Relaxed structures: P42/mnm TaO2(100) on Fm-3m Ag(111)

2 cells of TaO2(100) on 4 of Ag(111), with [001] along [10-1]; the film is strained by +1.2% and +1.1% in the plane and −1.6% along its normal. The learned potential PET-MAD placed the film on the substrate, for up to three pairs of terminations. DFT then relaxed up to 6 Å on each side of the interface, with the rest of the substrate held and the rest of the film rigid, and the same atoms of each slab alone.

The interface (20 Ag, 20 O and 10 Ta atoms), relaxed in r2SCAN+rVV10:
50
Lattice="5.7737 0 0 -2.8869 5.0002 0 0 0 38.4" pbc="T T F"
Ag 0.001 1.666 7.548
Ag 2.888 1.666 7.548
Ag -1.442 4.166 7.548
Ag 1.445 4.166 7.548
Ag 1.445 2.496 9.908
Ag 4.332 2.496 9.908
Ag 0.001 4.996 9.908
Ag 2.888 4.996 9.908
Ag 1.443 0.833 12.257
Ag 4.33 0.833 12.257
Ag 0 3.334 12.257
Ag 2.887 3.334 12.257
Ag 0.014 1.674 14.578
Ag 2.903 1.674 14.591
Ag -1.431 4.181 14.612
Ag 1.463 4.18 14.606
Ag -1.434 2.537 16.895
Ag 1.465 2.537 16.883
Ag 0.02 0.03 17.003
Ag 2.906 0.016 16.977
O 1.551 2.343 19.31
O 4.243 2.347 19.319
Ta 0.01 1.281 19.451
Ta 2.897 1.508 20.539
O 1.279 0.304 20.708
O 4.506 0.295 20.699
O 0.005 2.992 21.563
O 2.893 2.959 21.694
Ta -1.291 4.245 22.409
Ta 1.301 4.246 22.406
O 0.005 0.343 23.436
O 2.889 0.266 23.685
O -1.448 2.843 23.929
O 1.456 2.843 23.928
Ta 0.003 1.756 24.885
Ta 2.89 1.756 24.885
O 1.448 0.7 25.962
O 4.335 0.7 25.962
O 0.003 3.151 26.322
O 2.89 3.151 26.322
Ta -1.443 4.277 27.315
Ta 1.444 4.277 27.315
O 0.001 0.371 28.407
O 2.888 0.371 28.407
O -1.439 2.996 28.908
O 1.448 2.996 28.908
Ta 0.001 1.777 29.688
Ta 2.887 1.777 29.688
O 1.445 1.415 30.933
O 4.332 1.415 30.933

The strained slab of P42/mnm TaO2(100) alone (20 O and 10 Ta atoms), relaxed in r2SCAN+rVV10:
30
Lattice="5.7737 0 0 -2.8869 5.0002 0 0 0 25.6" pbc="T T F"
O 4.2 2.033 6.899
O 1.558 2.102 6.927
Ta -0.009 1.748 7.887
Ta 2.883 1.502 8.332
O 1.246 0.396 8.699
O 4.533 0.44 8.782
O -0.004 3.088 9.209
O 2.867 2.986 9.434
Ta -1.32 4.268 10.375
Ta 1.29 4.26 10.386
O 0.004 0.331 11.364
O 2.868 0.353 11.545
O -1.428 2.824 11.74
O 1.428 2.845 11.769
Ta -0.004 1.773 12.832
Ta 2.883 1.773 12.832
O 1.441 0.716 13.909
O 4.328 0.716 13.909
O -0.004 3.167 14.269
O 2.883 3.167 14.269
Ta -1.45 4.293 15.262
Ta 1.437 4.293 15.262
O -0.006 0.387 16.354
O 2.881 0.387 16.354
O -1.446 3.012 16.854
O 1.441 3.012 16.854
Ta -0.006 1.793 17.634
Ta 2.88 1.793 17.634
O 1.438 1.431 18.879
O 4.325 1.431 18.879
